Relaxed point defects in NbW2C3 (P-62m)

Each is one defect in a periodic cell, named by the atoms that it adds and removes. Nearby atoms may have rearranged, and its site needn't be the most stable one. Unless it was free, the lattice is the bulk crystal's, which may come from another functional.

O in place of one C atom (C35Nb12OW24), relaxed in r2SCAN:
72
Lattice="-2.5618 4.4372 -8.5301 2.5618 -4.4372 -8.5301 -5.1236 -8.8744 0" pbc="T T T"
C -3.44 -5.977 -15.638
C -0.877 -1.519 -15.638
W -2.549 -7.371 -14.188
W -5.12 -5.921 -14.218
Nb -2.558 -4.436 -14.215
Nb -0.015 0 -14.202
C -3.361 -8.876 -12.815
C -3.428 -5.957 -12.799
C -0.803 -4.435 -12.795
C -3.44 -2.913 -12.795
C -0.881 -1.513 -12.803
C -0.883 1.513 -12.801
W -2.56 -7.397 -11.373
W -5.121 -5.921 -11.374
W -0.001 -5.911 -11.373
Nb -2.562 -4.434 -11.373
W -5.122 -2.96 -11.374
W -0.001 -2.957 -11.373
W -2.563 -1.474 -11.374
Nb 0.001 -0.003 -11.375
C -3.362 -8.877 -9.953
C -0.878 -7.351 -9.952
C -0.802 -4.435 -9.953
C -0.878 -1.525 -9.952
C -3.365 0.002 -9.952
C -5.991 -7.353 -9.948
C -3.446 -5.972 -9.948
C -5.923 -4.439 -9.932
C -3.446 -2.901 -9.947
C 1.679 -2.924 -9.946
W -5.111 -5.942 -8.56
W -5.111 -2.934 -8.559
W -2.558 -10.358 -8.529
Nb -5.121 -8.876 -8.532
W -2.561 -7.398 -8.531
W -0.001 -5.913 -8.531
Nb -2.569 -4.437 -8.528
Nb 2.547 -4.438 -8.545
W -0.002 -2.962 -8.532
W -2.562 -1.477 -8.531
Nb -5.12 0.001 -8.532
W -2.56 1.482 -8.529
C -3.362 -8.879 -7.108
C -0.884 -7.35 -7.108
C -6.002 -7.333 -7.108
C -3.459 -5.954 -7.108
O -5.953 -4.438 -7.108
C -0.81 -4.437 -7.108
C -3.46 -2.92 -7.108
C 1.685 -2.918 -7.108
C -0.883 -1.523 -7.108
C -3.362 0.004 -7.108
Nb -5.121 -8.876 -5.685
W -2.561 -7.398 -5.685
W -5.111 -5.942 -5.657
W -0.001 -5.913 -5.686
Nb -2.569 -4.437 -5.689
W -0.002 -2.962 -5.685
W -2.562 -1.477 -5.686
W -2.56 1.482 -5.688
C -3.362 -8.877 -4.263
C -5.991 -7.353 -4.269
C -3.446 -5.972 -4.268
C -0.802 -4.435 -4.264
C -3.446 -2.901 -4.27
C -0.878 -1.525 -4.264
W -5.121 -5.921 -2.843
Nb -2.562 -4.434 -2.844
W -0.001 -2.957 -2.844
Nb 0.001 -0.003 -2.842
C -3.428 -5.957 -1.418
C -0.881 -1.513 -1.414
